Relaxed structures: P4/nmm LaOF(100) on F-43m BeS(110)

2 cells of LaOF(100) on 3 of BeS(110), with [001] along [1-1-2]; the film is strained by +3.8% and +2.8% in the plane and −2.7% along its normal. The learned potential PET-MAD placed the film on the substrate, for up to three pairs of terminations. DFT then relaxed up to 6 Å on each side of the interface, with the rest of the substrate held and the rest of the film rigid, and the same atoms of each slab alone.

The interface (33 Be, 18 F, 18 La, 18 O and 33 S atoms), relaxed in r2SCAN+rVV10:
120
Lattice="3.4399 4.8647 0 -6.8798 4.8647 0 0 0 50.4" pbc="T T F"
S -1.722 3.59 7.528
S 1.717 3.59 7.528
S -1.722 8.455 7.528
Be -3.442 4.526 8.019
Be -0.002 4.526 8.019
Be -3.442 9.39 8.019
S 0.002 1.22 9.336
Be -1.718 2.434 9.278
Be 1.722 2.434 9.278
S -3.438 6.085 9.336
S 0.002 6.085 9.336
Be -1.718 7.299 9.278
S -1.719 3.641 11.034
S 1.72 3.641 11.034
S -1.719 8.506 11.034
Be -3.439 4.861 11.064
Be 0.001 4.861 11.064
Be -3.439 9.726 11.064
S 0 1.216 12.757
Be -1.72 2.432 12.757
Be 1.72 2.432 12.757
S -3.44 6.081 12.757
S 0 6.081 12.757
Be -1.72 7.297 12.757
Be 0 0 14.477
S -5.16 3.649 14.477
S -1.72 3.648 14.477
S 1.72 3.648 14.477
Be -3.44 4.865 14.477
Be 0 4.865 14.477
S 0 1.216 16.197
Be -1.72 2.432 16.197
Be 1.72 2.432 16.197
S -3.44 6.081 16.197
S 0 6.081 16.197
Be -1.72 7.297 16.197
Be 0 0 17.917
S -5.16 3.648 17.917
S -1.72 3.648 17.917
S 1.72 3.648 17.917
Be -3.44 4.865 17.917
Be 0 4.865 17.917
S 0 1.216 19.637
Be -1.72 2.432 19.637
Be 1.72 2.432 19.637
S -3.44 6.081 19.637
S 0 6.081 19.637
Be -1.72 7.297 19.637
S -1.712 3.649 21.326
Be 0.017 4.847 21.31
Be -3.444 4.861 21.317
Be -0.002 0.027 21.424
S 1.725 3.64 21.377
S -1.722 8.512 21.366
Be -1.634 2.378 23.022
S 0.026 6.109 23.007
S -3.462 6.117 23.054
Be -1.716 7.291 23.104
S 0.014 1.164 23.188
Be 1.646 2.444 23.154
Be -3.469 4.453 24.168
Be 0.043 4.617 24.347
S -1.7 3.652 24.686
S 1.653 3.595 24.943
S -1.644 8.378 24.891
Be -3.396 9.524 25.393
O 0.189 0.399 26.763
La -0.443 2.654 27.31
F -1.199 5.232 27.29
La -3.698 4.977 27.351
O -2.725 2.976 27.531
F -4.822 7.194 27.869
O -4.76 4.022 29.085
La -0.206 6.556 29.148
La -3.699 9.011 29.116
O -1.135 1.443 29.188
F 0.452 4.031 29.214
F -2.782 6.294 29.275
O -2.913 2.793 31.135
F -4.64 7.628 31.11
La -0.466 2.562 31.178
La -3.929 5.002 31.177
O -6.34 5.186 31.166
F -1.182 5.151 31.231
O -1.238 1.482 33.133
O -4.678 3.914 33.133
F 0.505 3.951 33.134
F -2.935 6.383 33.134
La -0.227 6.548 33.132
La -3.667 8.98 33.132
La -0.486 2.561 35.108
O -2.913 2.761 35.107
La -3.926 4.994 35.108
O -6.353 5.193 35.107
F -1.219 5.159 35.109
F -4.659 7.591 35.109
O -1.238 1.482 37.082
O -4.678 3.914 37.082
F 0.505 3.951 37.083
F -2.935 6.383 37.083
La -0.227 6.548 37.081
La -3.667 8.98 37.081
La -0.477 2.56 39.013
La -3.917 4.992 39.013
O -2.905 2.769 39.056
O -6.345 5.201 39.056
F -1.205 5.176 39.068
F -4.645 7.608 39.068
F 0.518 3.964 41.037
F -2.921 6.397 41.037
O -1.199 1.535 41.057
O -4.639 3.967 41.057
La -0.194 6.605 41.148
La -3.634 9.038 41.148
La -0.436 2.632 42.882
O -2.776 2.953 42.948
La -3.876 5.065 42.882
F -1.185 5.205 42.947
O -6.216 5.385 42.948
F -4.625 7.637 42.947

The strained slab of P4/nmm LaOF(100) alone (18 F, 18 La and 18 O atoms), relaxed in r2SCAN+rVV10:
54
Lattice="3.4399 4.8647 0 -6.8798 4.8647 0 0 0 28.8" pbc="T T F"
O -2.755 3 6.553
F -1.173 5.232 6.594
O -6.194 5.432 6.553
F -4.613 7.664 6.594
La -0.405 2.681 6.668
La -3.845 5.113 6.668
La -0.171 6.654 8.364
La -3.611 9.087 8.364
O -1.184 1.574 8.456
O -4.624 4.006 8.456
F 0.541 4.013 8.489
F -2.899 6.445 8.489
O -2.869 2.838 10.449
F -1.173 5.237 10.45
O -6.308 5.27 10.449
F -4.613 7.67 10.45
La -0.44 2.623 10.489
La -3.88 5.056 10.489
O -1.211 1.537 12.426
O -4.651 3.969 12.426
F 0.532 4.006 12.427
F -2.908 6.438 12.427
La -0.2 6.603 12.425
La -3.64 9.035 12.425
La -0.459 2.616 14.4
O -2.886 2.816 14.4
La -3.899 5.048 14.4
O -6.326 5.248 14.4
F -1.192 5.214 14.401
F -4.632 7.646 14.401
O -1.211 1.537 16.374
O -4.651 3.969 16.374
F 0.532 4.006 16.375
F -2.908 6.438 16.375
La -0.2 6.603 16.373
La -3.64 9.035 16.373
La -0.449 2.615 18.305
O -2.877 2.824 18.349
La -3.889 5.047 18.305
O -6.317 5.256 18.349
F -1.178 5.23 18.36
F -4.618 7.663 18.36
O -1.172 1.589 20.35
O -4.611 4.022 20.35
F 0.546 4.019 20.33
F -2.894 6.452 20.33
La -0.167 6.66 20.441
La -3.607 9.092 20.441
La -0.409 2.687 22.174
O -2.749 3.008 22.24
La -3.849 5.119 22.174
F -1.158 5.26 22.24
O -6.189 5.44 22.24
F -4.598 7.692 22.24
